Relaxed structures from a DFT study of Si on Y's site paired with one Y vacancy in YSi (Cmcm)

They can include metastable forms and reference structures, such as a clean host or a free molecule. Learned potentials proposed many of the starting structures, and made any amorphous part.

A periodic cell (Si49Y46), relaxed in r2SCAN:
95
Lattice="-8.57 -10.5623 0 8.57 -10.5623 0 -8.57 0 11.5222" pbc="T T T"
Y -2.161 -3.993 0.796
Si -6.421 -11.354 0.949
Si 6.435 -11.415 0.929
Y -4.237 -9.014 0.885
Si 0.033 -6.056 0.931
Y 2.175 -3.796 0.949
Y 0.001 -19.657 0.963
Si -4.265 -16.646 0.976
Si -0.015 -16.648 0.976
Y -2.133 -14.371 0.986
Y 2.114 -14.361 0.973
Si -2.127 -11.376 0.978
Si 2.164 -11.359 0.956
Y 0.005 -9.071 0.954
Y 4.3 -9.093 0.964
Si -4.418 -6.051 0.995
Si -2.136 -9.735 2.847
Si 0.008 -4.486 2.841
Si -2.135 -20.341 2.882
Y -2.138 -17.342 2.894
Si -0.001 -15.052 2.909
Si -4.277 -15.044 2.9
Y -8.564 -12.053 2.872
Y -4.275 -12.033 2.878
Y 0.01 -12.043 2.89
Y 4.296 -12.044 2.883
Si -6.41 -9.766 2.866
Si 2.147 -9.767 2.879
Y -6.445 -6.778 2.89
Y -2.143 -6.765 2.868
Y 2.156 -6.767 2.874
Si -4.28 -4.456 2.877
Y -4.273 -19.631 4.81
Si -4.289 -16.634 4.82
Si 0.008 -16.643 4.836
Y -6.428 -14.355 4.803
Y -2.136 -14.36 4.806
Si -10.705 -11.358 4.795
Si -6.411 -11.355 4.802
Si -2.135 -11.384 4.823
Si 2.148 -11.353 4.818
Y -8.565 -9.076 4.805
Y -4.274 -9.079 4.8
Y 0.005 -9.084 4.795
Si -4.281 -6.067 4.782
Si -0.002 -6.077 4.765
Y -6.423 -3.791 4.816
Y -2.137 -3.786 4.783
Y -6.465 -17.341 6.711
Si -8.586 -15.047 6.693
Si -4.269 -15.049 6.737
Y -4.26 -12.059 6.74
Y -0.007 -12.062 6.735
Y -8.569 -12.032 6.714
Si -6.425 -9.766 6.73
Si -2.134 -9.762 6.716
Si 2.159 -9.768 6.741
Y -6.399 -6.768 6.733
Y -2.137 -6.762 6.689
Si -4.267 -4.478 6.706
Y -4.266 -1.461 6.725
Y -2.146 -17.219 6.829
Si -10.703 -9.716 6.756
Si -8.569 -4.518 6.756
Si -8.6 -16.64 8.63
Si -4.459 -16.602 8.588
Y -10.702 -14.363 8.625
Y -6.507 -14.355 8.616
Si -10.696 -11.358 8.629
Si -6.416 -11.355 8.64
Si -2.131 -11.282 8.642
Y -4.269 -9.075 8.64
Y -0.001 -9.077 8.641
Si -4.245 -6.072 8.631
Y -6.35 -3.799 8.641
Si -6.418 -0.796 8.644
Y -12.799 -8.993 8.721
Y -8.577 -9.036 8.667
Si -8.499 -6.034 8.656
Si -4.375 -15.046 10.511
Y -4.259 -12.073 10.537
Si -11.568 -6.596 10.499
Si -8.505 -4.54 10.532
Y -8.577 -1.533 10.541
Y -10.707 -17.333 10.575
Y -6.47 -17.323 10.557
Si -8.59 -15.05 10.571
Y -8.552 -12.062 10.563
Y -12.83 -12.045 10.562
Si -10.67 -9.893 10.573
Si -14.991 -9.78 10.557
Si -6.418 -9.769 10.56
Si -2.134 -9.776 10.567
Y -6.356 -6.759 10.554
Si -4.244 -4.489 10.57
